Relaxed structures from a DFT study of these cases:
- bis(tert-butylimido)bis(dimethylamido)molybdenum adsorbed on a full inhibitor layer of 3-hexyne (bound by hexyne → C6H9* + ½ H2; 2.8 per nm²) on bare TiN(100)
- the reaction Mo(NtBu)2(NMe2)2 → Mo(NtBu)2(NMe2)* + NMe2* (Mo(NtBu)2(NMe2)2 = bis(tert-butylimido)bis(dimethylamido)molybdenum) at a full inhibitor layer of 3-hexyne (bound by hexyne → C6H9* + ½ H2; 2.8 per nm²) on bare TiN(100)
- bis(tert-butylimido)bis(dimethylamido)molybdenum adsorbed on a full inhibitor layer of 3-hexyne (bound by hexyne → C6H9* + ½ H2; 2.8 per nm²), less one molecule per cell, on bare TiN(100)
- the reaction Mo(NtBu)2(NMe2)2 → Mo(NtBu)2(NMe2)* + NMe2* (Mo(NtBu)2(NMe2)2 = bis(tert-butylimido)bis(dimethylamido)molybdenum) at a full inhibitor layer of 3-hexyne (bound by hexyne → C6H9* + ½ H2; 2.8 per nm²), less one molecule per cell, on bare TiN(100)

They can include metastable forms and reference structures, such as a clean host or a free molecule. Learned potentials proposed many of the starting structures, and made any amorphous part.

A slab (C42H75MoN84Ti80), relaxed in r2SCAN+rVV10 with the first 80 atoms held:
282
Lattice="13.3585 0 0 0 13.3585 0 0 0 30" pbc="T T F"
N 0 0 6
N 6.679 0 6
Ti 4.676 0.668 6
Ti 11.355 0.668 6
N 2.672 1.336 6
N 9.351 1.336 6
Ti 0.668 2.004 6
Ti 7.347 2.004 6
N 5.343 2.672 6
N 12.023 2.672 6
Ti 3.34 3.34 6
Ti 10.019 3.34 6
N 1.336 4.008 6
N 8.015 4.008 6
Ti 6.011 4.676 6
Ti 12.691 4.676 6
N 4.008 5.343 6
N 10.687 5.343 6
Ti 2.004 6.011 6
Ti 8.683 6.011 6
N 0 6.679 6
N 6.679 6.679 6
Ti 4.676 7.347 6
Ti 11.355 7.347 6
N 2.672 8.015 6
N 9.351 8.015 6
Ti 0.668 8.683 6
Ti 7.347 8.683 6
N 5.343 9.351 6
N 12.023 9.351 6
Ti 3.34 10.019 6
Ti 10.019 10.019 6
N 1.336 10.687 6
N 8.015 10.687 6
Ti 6.011 11.355 6
Ti 12.691 11.355 6
N 4.008 12.023 6
N 10.687 12.023 6
Ti 2.004 12.691 6
Ti 8.683 12.691 6
Ti 0 0 8.112
Ti 6.679 0 8.112
N 4.676 0.668 8.112
N 11.355 0.668 8.112
Ti 2.672 1.336 8.112
Ti 9.351 1.336 8.112
N 0.668 2.004 8.112
N 7.347 2.004 8.112
Ti 5.343 2.672 8.112
Ti 12.023 2.672 8.112
N 3.34 3.34 8.112
N 10.019 3.34 8.112
Ti 1.336 4.008 8.112
Ti 8.015 4.008 8.112
N 6.011 4.676 8.112
N 12.691 4.676 8.112
Ti 4.008 5.343 8.112
Ti 10.687 5.343 8.112
N 2.004 6.011 8.112
N 8.683 6.011 8.112
Ti 0 6.679 8.112
Ti 6.679 6.679 8.112
N 4.676 7.347 8.112
N 11.355 7.347 8.112
Ti 2.672 8.015 8.112
Ti 9.351 8.015 8.112
N 0.668 8.683 8.112
N 7.347 8.683 8.112
Ti 5.343 9.351 8.112
Ti 12.023 9.351 8.112
N 3.34 10.019 8.112
N 10.019 10.019 8.112
Ti 1.336 10.687 8.112
Ti 8.015 10.687 8.112
N 6.011 11.355 8.112
N 12.691 11.355 8.112
Ti 4.008 12.023 8.112
Ti 10.687 12.023 8.112
N 2.004 12.691 8.112
N 8.683 12.691 8.112
N 13.35 0.003 10.24
Ti 4.702 0.658 10.215
Ti 11.332 0.692 10.243
N 2.674 1.334 10.232
Ti 0.648 2.007 10.217
Ti 7.37 1.985 10.225
N 5.351 2.676 10.235
Ti 10.047 3.342 10.243
Ti 3.347 3.362 10.217
N 1.333 4.015 10.239
N 8.016 4.008 10.241
Ti 5.989 4.707 10.22
Ti 12.663 4.668 10.219
N 4.003 5.353 10.248
Ti 2.031 6.026 10.245
Ti 8.691 6.015 10.248
N 0.005 6.682 10.238
Ti 11.35 7.323 10.236
N 9.344 8.014 10.25
Ti 0.687 8.71 10.212
Ti 7.317 8.673 10.245
N 12.016 9.349 10.238
Ti 3.348 9.999 10.246
Ti 9.989 10.023 10.23
N 1.346 10.689 10.241
Ti 6.036 11.344 10.244
Ti 12.711 11.352 10.224
N 4.014 12.016 10.243
N 10.684 12.026 10.245
Ti 1.996 12.664 10.217
Ti 8.659 12.696 10.233
N 6.678 13.356 10.243
N 9.353 1.336 10.257
N 12.026 2.669 10.252
N 10.681 5.34 10.259
N 6.679 6.679 10.262
Ti 4.677 7.354 10.262
N 2.672 8.016 10.262
N 5.34 9.352 10.261
N 8.014 10.679 10.25
Ti 0 -0.001 12.229
Ti 2.674 1.336 12.207
Ti 5.344 2.67 12.22
Ti 1.338 4.007 12.224
Ti 8.019 4.018 12.226
Ti 13.349 6.683 12.236
Ti 12.022 9.358 12.219
Ti 4.012 12.022 12.232
Ti 10.689 12.027 12.233
N 4.662 0.674 12.345
N 0.692 1.995 12.331
N 7.34 2.034 12.31
N 9.998 3.321 12.333
N 6.02 4.649 12.3
N 12.715 4.695 12.296
Ti 9.356 8.002 12.252
N 0.63 8.687 12.277
N 7.356 8.657 12.324
N 3.362 10.027 12.326
N 10.03 10.016 12.343
Ti 8.009 10.678 12.347
N 6.006 11.381 12.32
N 8.692 12.672 12.326
Ti 6.676 0.014 12.382
N 11.362 0.662 12.383
Ti 9.331 1.325 12.378
Ti 12.043 2.676 12.367
N 3.332 3.322 12.36
Ti 3.99 5.328 12.394
Ti 10.71 5.32 12.42
N 1.992 6.008 12.359
N 8.686 6.002 12.38
Ti 6.638 6.659 12.384
N 4.661 7.373 12.367
N 11.358 7.352 12.398
Ti 2.644 8.035 12.352
Ti 1.331 10.713 12.393
N 12.682 11.36 12.381
N 2.009 12.708 12.353
Ti 5.345 9.363 12.475
H 0.692 6.333 14.519
C 6.655 0.209 14.639
C 4.062 5.233 14.65
C 1.569 10.672 14.615
C 12.54 2.841 14.709
C 10.788 4.803 14.716
C 5.661 9.599 14.702
C 7.819 0.666 14.838
C 9.119 1.086 14.824
H 4.347 1.701 14.826
C 11.673 3.73 14.791
H 7.511 4.429 14.782
H 9.76 4.445 14.751
C 5.169 5.82 14.827
C 6.438 6.314 14.811
C 1.95 8.096 14.813
H 8.913 8.377 14.818
C 1.807 9.438 14.826
C 6.851 10.066 14.799
C 8.152 10.399 14.822
H 13.179 7.839 14.938
H 10.181 9.629 14.896
H 10.175 12.537 14.892
H 4.79 12.577 14.945
H 9.286 2.149 15.017
H 6.567 7.374 15.037
H 2.925 7.65 15
H 8.403 11.446 14.982
H 1.87 12.737 14.984
H 13.2 0.867 15.091
H 1.103 2.06 15.074
H 2.017 4.87 15.119
H 8.505 5.859 15.148
C 0.732 7.261 15.111
H 11.18 0.6 15.188
C 9.177 9.363 15.231
C 7.535 5.398 15.305
C 10.199 0.167 15.37
C 0.069 1.894 15.406
H 10.606 6.876 15.386
H 3.103 3.555 15.463
C 3.01 4.647 15.525
C 1.468 11.862 15.51
C 5.439 13.297 15.46
C 11.043 5.929 15.714
H 0.403 12.08 15.656
C 4.652 1.214 15.758
H 12.109 6.088 15.848
H 3.816 9.677 15.758
H 4.683 8.184 15.93
C 4.816 9.272 15.904
H 0.703 6.927 16.155
H 12.312 10.18 16.204
H 3.75 0.99 16.335
H 5.26 1.926 16.32
H 9.202 9.241 16.32
H 7.439 5.165 16.371
H 5.723 12.816 16.402
H 10.093 13.344 16.446
H 10.626 5.691 16.699
H 3.245 11.627 16.723
C 13.339 2.003 16.926
C 2.166 11.714 16.859
C 3.092 5.093 16.982
H 2.996 6.178 17.058
H 11.433 8.954 17.146
H 0.233 3.016 17.246
C 5.37 9.749 17.24
C 12.078 9.829 17.221
H 12.434 12.513 17.151
H 12.326 1.785 17.268
H 5.382 10.839 17.287
H 0.669 1.305 17.41
H 4.057 4.815 17.41
H 6.397 9.413 17.398
H 1.823 10.821 17.384
H 7.75 11.491 17.449
H 7.812 13.258 17.445
H 8.978 7.002 17.546
H 1.977 12.581 17.497
H 2.303 4.635 17.583
H 13.031 9.519 17.677
H 7.326 7.584 17.784
N 11.43 10.866 17.991
H 4.757 9.385 18.069
C 12.24 12.058 18.131
C 7.731 12.372 18.09
C 8.179 7.119 18.28
H 7.879 6.125 18.622
H 13.207 11.846 18.608
H 6.753 12.412 18.594
H 11.722 12.809 18.734
N 9.104 9.248 18.978
N 8.812 12.341 19.051
H 8.952 1.069 19.267
Mo 9.959 10.76 19.293
H 10.65 7.095 19.45
C 8.662 7.959 19.465
C 8.83 0.167 19.883
H 6.698 8.715 19.972
C 9.827 7.24 20.154
H 7.887 0.277 20.44
H 9.513 6.262 20.528
C 7.516 8.181 20.457
H 9.649 0.122 20.598
H 7.14 7.225 20.828
N 10.621 10.855 20.912
H 10.192 7.837 20.99
H 13.214 10.333 21.224
H 7.864 8.776 21.304
H 12.283 8.881 21.617
H 12.352 12.617 21.891
C 12.559 9.877 21.968
C 11.306 10.738 22.168
C 11.71 12.142 22.635
H 10.824 12.764 22.777
H 10.088 9.092 22.888
H 13.109 9.778 22.907
C 10.378 10.094 23.205
H 9.473 10.692 23.321
H 12.251 12.09 23.582
H 10.876 10.022 24.174

A slab (C42H75MoN84Ti80), relaxed in r2SCAN+rVV10 with the first 80 atoms held:
282
Lattice="13.3585 0 0 0 13.3585 0 0 0 30" pbc="T T F"
N 0 0 6
N 6.679 0 6
Ti 4.676 0.668 6
Ti 11.355 0.668 6
N 2.672 1.336 6
N 9.351 1.336 6
Ti 0.668 2.004 6
Ti 7.347 2.004 6
N 5.343 2.672 6
N 12.023 2.672 6
Ti 3.34 3.34 6
Ti 10.019 3.34 6
N 1.336 4.008 6
N 8.015 4.008 6
Ti 6.011 4.676 6
Ti 12.691 4.676 6
N 4.008 5.343 6
N 10.687 5.343 6
Ti 2.004 6.011 6
Ti 8.683 6.011 6
N 0 6.679 6
N 6.679 6.679 6
Ti 4.676 7.347 6
Ti 11.355 7.347 6
N 2.672 8.015 6
N 9.351 8.015 6
Ti 0.668 8.683 6
Ti 7.347 8.683 6
N 5.343 9.351 6
N 12.023 9.351 6
Ti 3.34 10.019 6
Ti 10.019 10.019 6
N 1.336 10.687 6
N 8.015 10.687 6
Ti 6.011 11.355 6
Ti 12.691 11.355 6
N 4.008 12.023 6
N 10.687 12.023 6
Ti 2.004 12.691 6
Ti 8.683 12.691 6
Ti 0 0 8.112
Ti 6.679 0 8.112
N 4.676 0.668 8.112
N 11.355 0.668 8.112
Ti 2.672 1.336 8.112
Ti 9.351 1.336 8.112
N 0.668 2.004 8.112
N 7.347 2.004 8.112
Ti 5.343 2.672 8.112
Ti 12.023 2.672 8.112
N 3.34 3.34 8.112
N 10.019 3.34 8.112
Ti 1.336 4.008 8.112
Ti 8.015 4.008 8.112
N 6.011 4.676 8.112
N 12.691 4.676 8.112
Ti 4.008 5.343 8.112
Ti 10.687 5.343 8.112
N 2.004 6.011 8.112
N 8.683 6.011 8.112
Ti 0 6.679 8.112
Ti 6.679 6.679 8.112
N 4.676 7.347 8.112
N 11.355 7.347 8.112
Ti 2.672 8.015 8.112
Ti 9.351 8.015 8.112
N 0.668 8.683 8.112
N 7.347 8.683 8.112
Ti 5.343 9.351 8.112
Ti 12.023 9.351 8.112
N 3.34 10.019 8.112
N 10.019 10.019 8.112
Ti 1.336 10.687 8.112
Ti 8.015 10.687 8.112
N 6.011 11.355 8.112
N 12.691 11.355 8.112
Ti 4.008 12.023 8.112
Ti 10.687 12.023 8.112
N 2.004 12.691 8.112
N 8.683 12.691 8.112
N 6.678 -0.001 10.245
N 13.352 0.002 10.239
Ti 4.701 0.658 10.22
Ti 11.335 0.691 10.241
N 2.674 1.333 10.236
Ti 0.648 2.005 10.221
Ti 7.367 1.985 10.226
N 5.352 2.676 10.237
Ti 10.049 3.343 10.243
Ti 3.349 3.359 10.216
N 1.335 4.014 10.236
N 8.017 4.009 10.242
Ti 5.991 4.709 10.221
Ti 12.665 4.667 10.217
N 4.004 5.353 10.247
Ti 2.033 6.026 10.24
Ti 8.689 6.016 10.245
N 0.006 6.679 10.236
Ti 11.351 7.322 10.237
Ti 0.688 8.707 10.207
Ti 7.315 8.675 10.248
N 12.015 9.348 10.237
Ti 9.99 10.025 10.233
N 1.345 10.688 10.241
Ti 6.034 11.349 10.248
Ti 12.709 11.353 10.222
N 4.013 12.016 10.248
N 10.684 12.027 10.243
Ti 1.997 12.663 10.22
Ti 8.657 12.695 10.232
N 9.353 1.336 10.254
N 12.027 2.668 10.252
N 10.681 5.34 10.256
N 6.679 6.681 10.263
Ti 4.678 7.356 10.261
N 2.673 8.016 10.261
N 9.344 8.015 10.251
N 5.339 9.355 10.263
Ti 3.347 10 10.252
N 8.013 10.679 10.253
Ti 2.672 1.337 12.214
Ti 5.345 2.672 12.222
Ti 1.34 4.004 12.22
Ti 8.019 4.018 12.225
Ti 13.35 6.679 12.235
Ti 9.356 8.001 12.249
Ti 12.02 9.357 12.218
Ti 4.007 12.023 12.241
Ti 10.687 12.028 12.233
Ti 0.003 13.356 12.228
N 0.694 1.994 12.339
N 7.343 2.035 12.311
N 9.999 3.32 12.332
N 6.022 4.652 12.305
N 12.716 4.696 12.293
N 1.998 6.003 12.338
N 0.632 8.68 12.258
N 7.357 8.659 12.333
Ti 8.012 10.676 12.349
N 6.008 11.386 12.322
N 8.692 12.673 12.319
Ti 6.68 0.015 12.394
N 4.665 0.677 12.357
N 11.366 0.665 12.366
Ti 9.336 1.329 12.364
Ti 12.048 2.677 12.374
N 3.333 3.323 12.358
Ti 3.996 5.328 12.39
Ti 10.707 5.321 12.411
N 8.684 6.003 12.378
Ti 6.638 6.665 12.388
N 4.66 7.374 12.364
N 11.358 7.351 12.397
Ti 2.646 8.035 12.359
N 3.351 10.031 12.355
N 10.03 10.014 12.352
Ti 1.329 10.699 12.388
N 12.677 11.36 12.362
N 2.005 12.702 12.375
Ti 5.344 9.366 12.47
H 1.009 6.076 14.53
C 6.727 0.263 14.644
C 4.058 5.229 14.644
H 13.241 7.47 14.631
C 1.248 10.527 14.626
C 12.522 2.883 14.707
H 9.718 4.472 14.745
C 10.748 4.824 14.708
C 5.648 9.641 14.692
H 10.181 12.414 14.702
C 7.917 0.655 14.849
C 9.232 1.013 14.82
C 11.637 3.759 14.78
C 5.148 5.843 14.829
C 6.406 6.367 14.824
C 1.96 8.018 14.775
C 1.659 9.339 14.822
C 6.851 10.07 14.811
H 11.289 0.412 14.94
H 2.145 4.309 14.947
H 7.492 4.489 14.851
H 10.196 9.75 14.948
C 8.139 10.441 14.856
H 4.676 0.545 14.995
H 9.468 2.058 15.03
C 0.827 7.046 14.999
H 8.976 8.453 14.961
H 8.342 11.503 14.98
H 0.157 12.313 14.966
H 1.08 2.097 15.12
H 6.506 7.426 15.067
H 2.951 7.682 15.066
C 10.313 0.021 15.213
H 8.482 5.934 15.153
H 2.594 12.853 15.177
H 13.151 0.956 15.331
H 3.931 2.589 15.294
C 7.516 5.475 15.339
H 10.602 6.911 15.344
C 9.205 9.469 15.312
H 5.251 12.306 15.368
C 5.51 0.01 15.464
C 0.052 2.007 15.495
C 3.052 4.553 15.516
C 0.83 11.647 15.522
C 11.014 5.959 15.691
H 3.775 9.884 15.67
H 12.081 6.098 15.839
C 4.745 9.426 15.876
H 4.545 8.351 15.955
C 2.034 12.443 16.021
C 3.627 3.265 16.099
H 0.66 6.844 16.062
H 2.732 5.219 16.325
H 10.324 13.14 16.281
H 7.434 5.284 16.415
H 9.251 9.414 16.407
H 0.245 11.278 16.372
H 13.057 9.078 16.555
H 2.712 11.805 16.592
H 2.895 2.746 16.723
H 4.511 3.479 16.702
H 10.578 5.746 16.673
H 1.723 13.271 16.662
C 5.612 0.405 16.932
H 5.923 1.447 17.027
C 13.357 2.328 16.987
H 11.4 8.655 17.028
H 0.298 3.364 17.161
C 5.292 9.927 17.208
H 5.457 11.005 17.189
H 4.649 0.285 17.435
H 12.341 2.206 17.365
C 12.414 8.793 17.399
H 6.252 9.456 17.434
H 8.572 12.95 17.497
H 6.346 13.149 17.452
H 0.661 1.676 17.561
H 7.699 7.882 17.745
H 12.774 7.822 17.776
H 9.106 6.825 17.895
H 8.229 11.267 17.934
H 4.602 9.701 18.025
H 1.133 10.229 18.134
H 10.573 0.661 18.288
C 8.645 12.205 18.301
C 8.256 7.245 18.435
N 12.452 9.802 18.44
N 10.025 12.029 18.708
H 7.604 6.427 18.751
C 0.439 9.981 18.95
H 8.019 12.564 19.134
C 10.634 13.284 19.103
N 9.605 9.102 19.184
H 11.689 13.147 19.348
H 0.814 9.061 19.425
Mo 10.816 10.355 19.401
C 8.742 8.044 19.649
H 7.007 9.342 19.731
H 0.472 10.784 19.685
H 10.134 0.363 19.981
H 10.391 6.702 20.06
C 7.552 8.663 20.389
C 9.535 7.129 20.587
H 6.865 7.885 20.729
H 8.906 6.314 20.952
N 11.281 10.612 21.07
H 7.901 9.229 21.255
H 9.907 7.698 21.44
H 12.98 12.239 22.311
H 0.061 9.739 22.396
C 11.473 10.69 22.49
H 11.334 12.853 22.526
H 12.078 8.615 22.654
C 12.035 12.076 22.832
C 12.467 9.601 22.911
H 9.408 11.227 22.868
H 9.734 9.491 22.98
C 10.132 10.482 23.202
H 12.211 12.165 23.907
H 12.644 9.64 23.988
H 10.256 10.572 24.284

A slab (C30H45N80Ti80), relaxed in r2SCAN+rVV10 with the first 80 atoms held:
235
Lattice="13.3585 0 0 0 13.3585 0 0 0 25" pbc="T T F"
N 0 0 6
N 6.679 0 6
Ti 4.676 0.668 6
Ti 11.355 0.668 6
N 2.672 1.336 6
N 9.351 1.336 6
Ti 0.668 2.004 6
Ti 7.347 2.004 6
N 5.343 2.672 6
N 12.023 2.672 6
Ti 3.34 3.34 6
Ti 10.019 3.34 6
N 1.336 4.008 6
N 8.015 4.008 6
Ti 6.011 4.676 6
Ti 12.691 4.676 6
N 4.008 5.343 6
N 10.687 5.343 6
Ti 2.004 6.011 6
Ti 8.683 6.011 6
N 0 6.679 6
N 6.679 6.679 6
Ti 4.676 7.347 6
Ti 11.355 7.347 6
N 2.672 8.015 6
N 9.351 8.015 6
Ti 0.668 8.683 6
Ti 7.347 8.683 6
N 5.343 9.351 6
N 12.023 9.351 6
Ti 3.34 10.019 6
Ti 10.019 10.019 6
N 1.336 10.687 6
N 8.015 10.687 6
Ti 6.011 11.355 6
Ti 12.691 11.355 6
N 4.008 12.023 6
N 10.687 12.023 6
Ti 2.004 12.691 6
Ti 8.683 12.691 6
Ti 0 0 8.112
Ti 6.679 0 8.112
N 4.676 0.668 8.112
N 11.355 0.668 8.112
Ti 2.672 1.336 8.112
Ti 9.351 1.336 8.112
N 0.668 2.004 8.112
N 7.347 2.004 8.112
Ti 5.343 2.672 8.112
Ti 12.023 2.672 8.112
N 3.34 3.34 8.112
N 10.019 3.34 8.112
Ti 1.336 4.008 8.112
Ti 8.015 4.008 8.112
N 6.011 4.676 8.112
N 12.691 4.676 8.112
Ti 4.008 5.343 8.112
Ti 10.687 5.343 8.112
N 2.004 6.011 8.112
N 8.683 6.011 8.112
Ti 0 6.679 8.112
Ti 6.679 6.679 8.112
N 4.676 7.347 8.112
N 11.355 7.347 8.112
Ti 2.672 8.015 8.112
Ti 9.351 8.015 8.112
N 0.668 8.683 8.112
N 7.347 8.683 8.112
Ti 5.343 9.351 8.112
Ti 12.023 9.351 8.112
N 3.34 10.019 8.112
N 10.019 10.019 8.112
Ti 1.336 10.687 8.112
Ti 8.015 10.687 8.112
N 6.011 11.355 8.112
N 12.691 11.355 8.112
Ti 4.008 12.023 8.112
Ti 10.687 12.023 8.112
N 2.004 12.691 8.112
N 8.683 12.691 8.112
N 13.351 0.003 10.239
Ti 4.702 0.658 10.217
Ti 11.333 0.692 10.242
N 2.674 1.333 10.233
Ti 0.649 2.006 10.217
Ti 7.369 1.984 10.226
N 5.352 2.676 10.236
Ti 10.047 3.343 10.241
Ti 3.348 3.36 10.217
N 1.334 4.015 10.238
N 8.016 4.009 10.242
Ti 5.989 4.708 10.221
Ti 12.663 4.668 10.217
N 4.004 5.353 10.249
Ti 2.033 6.026 10.245
Ti 8.69 6.016 10.247
N 0.006 6.681 10.237
Ti 11.351 7.322 10.235
N 9.344 8.014 10.248
Ti 0.688 8.71 10.21
Ti 7.316 8.674 10.246
N 12.016 9.348 10.236
Ti 3.346 9.999 10.25
Ti 9.99 10.023 10.23
N 1.346 10.688 10.241
Ti 6.035 11.346 10.245
Ti 12.712 11.352 10.222
N 4.014 12.017 10.246
N 10.685 12.027 10.244
Ti 1.996 12.663 10.219
Ti 8.657 12.696 10.232
N 6.678 13.356 10.245
N 9.353 1.336 10.254
N 12.026 2.669 10.252
N 10.681 5.341 10.258
N 6.679 6.68 10.262
Ti 4.678 7.355 10.262
N 2.673 8.016 10.262
N 5.339 9.354 10.262
N 8.014 10.679 10.25
Ti 0.001 0 12.229
Ti 2.674 1.336 12.209
Ti 5.345 2.67 12.222
Ti 1.339 4.006 12.221
Ti 8.02 4.018 12.223
Ti 13.349 6.681 12.236
Ti 9.357 8.001 12.248
Ti 12.021 9.357 12.217
Ti 4.008 12.023 12.237
Ti 10.69 12.029 12.23
N 4.664 0.673 12.35
N 0.691 1.996 12.33
N 7.341 2.034 12.311
N 9.998 3.322 12.331
N 6.022 4.65 12.305
N 12.714 4.695 12.294
N 0.631 8.684 12.27
N 7.357 8.659 12.327
N 3.357 10.031 12.34
N 10.032 10.015 12.345
Ti 8.015 10.677 12.345
N 6.007 11.384 12.318
N 8.694 12.672 12.325
Ti 6.676 0.012 12.394
N 11.364 0.664 12.378
Ti 9.33 1.327 12.373
Ti 12.042 2.679 12.365
N 3.333 3.32 12.358
Ti 3.994 5.324 12.397
Ti 10.708 5.32 12.418
N 1.995 6.005 12.354
N 8.685 6.002 12.38
Ti 6.637 6.662 12.389
N 4.66 7.375 12.367
N 11.358 7.352 12.396
Ti 2.645 8.035 12.353
Ti 1.329 10.709 12.4
N 12.679 11.36 12.373
N 2.007 12.706 12.37
Ti 5.346 9.37 12.473
H 0.732 6.239 14.49
C 6.696 0.201 14.65
C 4.081 5.213 14.648
C 1.409 10.58 14.624
C 12.535 2.858 14.71
H 9.745 4.463 14.745
C 10.776 4.814 14.716
C 5.674 9.649 14.69
C 7.861 0.664 14.836
C 9.157 1.087 14.817
H 4.319 1.59 14.816
C 11.661 3.741 14.796
C 5.167 5.837 14.83
C 6.415 6.383 14.819
C 1.946 8.034 14.812
H 8.955 8.378 14.816
C 1.757 9.369 14.824
C 6.88 10.074 14.796
C 8.181 10.397 14.839
H 10.195 12.531 14.849
H 7.517 4.522 14.944
H 13.177 7.732 14.874
H 10.214 9.634 14.918
H 13.268 0.899 15.031
H 9.328 2.146 15.022
H 6.487 7.452 15.026
H 2.922 7.606 15.028
H 8.433 11.443 15
H 11.228 0.582 15.101
H 1.119 2.14 15.071
H 2.042 4.806 15.116
H 8.505 5.986 15.122
C 0.735 7.172 15.074
H 4.885 12.51 15.07
C 9.207 9.36 15.242
C 10.251 0.162 15.323
H 10.722 6.922 15.305
H 1.718 12.557 15.324
C 0.09 1.921 15.386
C 7.545 5.538 15.364
H 0.063 12.012 15.385
H 3.157 3.52 15.469
C 3.04 4.609 15.525
C 5.514 13.286 15.525
C 1.096 11.688 15.577
C 11.027 5.952 15.705
C 4.681 1.186 15.767
H 3.902 9.995 15.817
H 4.474 8.357 15.863
C 4.813 9.396 15.901
H 12.083 6.017 15.952
H 0.684 6.849 16.12
H 5.275 1.962 16.254
H 9.229 9.217 16.328
H 3.812 0.966 16.395
H 10.185 13.349 16.403
H 7.49 5.423 16.453
H 5.846 12.879 16.486
H 10.485 5.792 16.643
C 13.348 1.964 16.908
C 3.107 5.063 16.98
C 1.261 11.328 17.05
H 2.978 6.145 17.054
H 12.35 1.669 17.237
C 5.5 9.643 17.238
H 0.176 2.977 17.271
H 0.634 10.472 17.307
H 5.847 10.675 17.32
H 2.297 11.057 17.266
H 0.721 1.293 17.364
H 4.08 4.816 17.41
H 6.372 8.993 17.35
H 2.332 4.583 17.583
H 0.984 12.162 17.698
H 4.819 9.443 18.07
